Relaxed structures: Si/Si0.375Ge0.625 on Si0.75Ge0.25(001)

Each layer is strained to the substrate's lattice, and an alloy is one quasirandom cell.

A superlattice of the two layers (Ge28Si68), relaxed in r2SCAN:
96
Lattice="7.7584 0 0 0 7.7584 0 0 0 33.011" pbc="T T T"
Si 3.885 3.903 0.661
Si 7.751 3.88 0.676
Si 3.88 7.733 0.671
Si 7.757 7.756 0.686
Si 1.942 0.001 2.017
Si 1.942 3.877 2.006
Si 5.815 3.889 2.018
Si 5.815 7.748 2.02
Si 1.942 1.941 3.363
Si 5.816 1.94 3.358
Si 1.939 5.816 3.361
Si 5.819 5.818 3.375
Si 3.88 1.94 4.713
Si 7.757 1.94 4.709
Si 0.002 5.818 4.716
Si 3.877 5.818 4.716
Si 0.001 0.001 6.061
Si 3.879 0 6.062
Si 0.001 3.878 6.062
Si 3.879 3.878 6.063
Si 1.94 0.001 7.411
Si 5.819 0 7.41
Si 1.94 3.879 7.411
Si 5.819 3.879 7.411
Si 1.94 1.94 8.759
Si 5.819 1.94 8.76
Si 1.94 5.819 8.759
Si 5.819 5.818 8.76
Si 0.001 1.94 10.107
Si 3.879 1.94 10.108
Si 0.001 5.818 10.108
Si 3.879 5.818 10.109
Si 0.001 0.001 11.454
Si 3.88 0.001 11.456
Si 0.002 3.879 11.458
Si 3.878 3.879 11.459
Si 1.939 0 12.803
Si 5.82 0.003 12.802
Si 1.939 3.88 12.813
Si 5.82 3.877 12.804
Si 5.821 5.82 14.144
Si 1.937 1.934 14.157
Si 5.823 1.939 14.158
Si 1.939 5.825 14.161
Si 0.002 1.935 15.512
Si 3.878 1.935 15.5
Si 3.89 5.825 15.497
Si 7.749 5.825 15.499
Si 0 3.887 16.835
Si 3.882 3.881 16.826
Si 3.903 0 16.853
Si 7.736 7.752 16.861
Si 5.817 0.017 18.226
Ge 1.943 3.912 18.22
Ge 5.817 3.86 18.222
Ge 1.943 7.727 18.233
Ge 1.939 1.947 19.637
Si 5.818 1.916 19.607
Ge 5.793 5.844 19.641
Si 1.965 5.812 19.661
Ge 3.914 1.941 21.032
Ge 7.722 1.941 21.04
Ge 0.025 5.816 21.05
Si 3.857 5.815 21.042
Ge 3.873 7.735 22.446
Ge 0.005 0.004 22.487
Ge 3.904 3.901 22.467
Ge 7.732 3.875 22.506
Ge 1.953 0.028 23.923
Ge 1.952 3.852 23.923
Si 5.805 3.886 23.898
Ge 5.805 7.75 23.898
Si 1.969 1.937 25.341
Ge 5.787 1.967 25.31
Ge 1.966 5.822 25.348
Ge 5.791 5.79 25.317
Ge 0.022 1.94 26.729
Si 3.859 1.941 26.727
Si 3.892 5.818 26.75
Ge 7.745 5.819 26.754
Si 3.905 0.005 28.086
Si 7.732 0.002 28.135
Si 0.003 3.878 28.123
Si 3.876 3.875 28.074
Si 5.806 0.026 29.483
Ge 1.952 3.911 29.492
Ge 5.806 3.851 29.483
Ge 1.952 7.727 29.482
Ge 1.945 1.937 30.897
Si 5.811 1.914 30.877
Si 1.971 5.822 30.919
Ge 5.786 5.845 30.889
Ge 3.91 1.934 32.31
Ge 7.725 1.934 32.3
Ge 0.02 5.823 32.296
Si 3.861 5.823 32.306
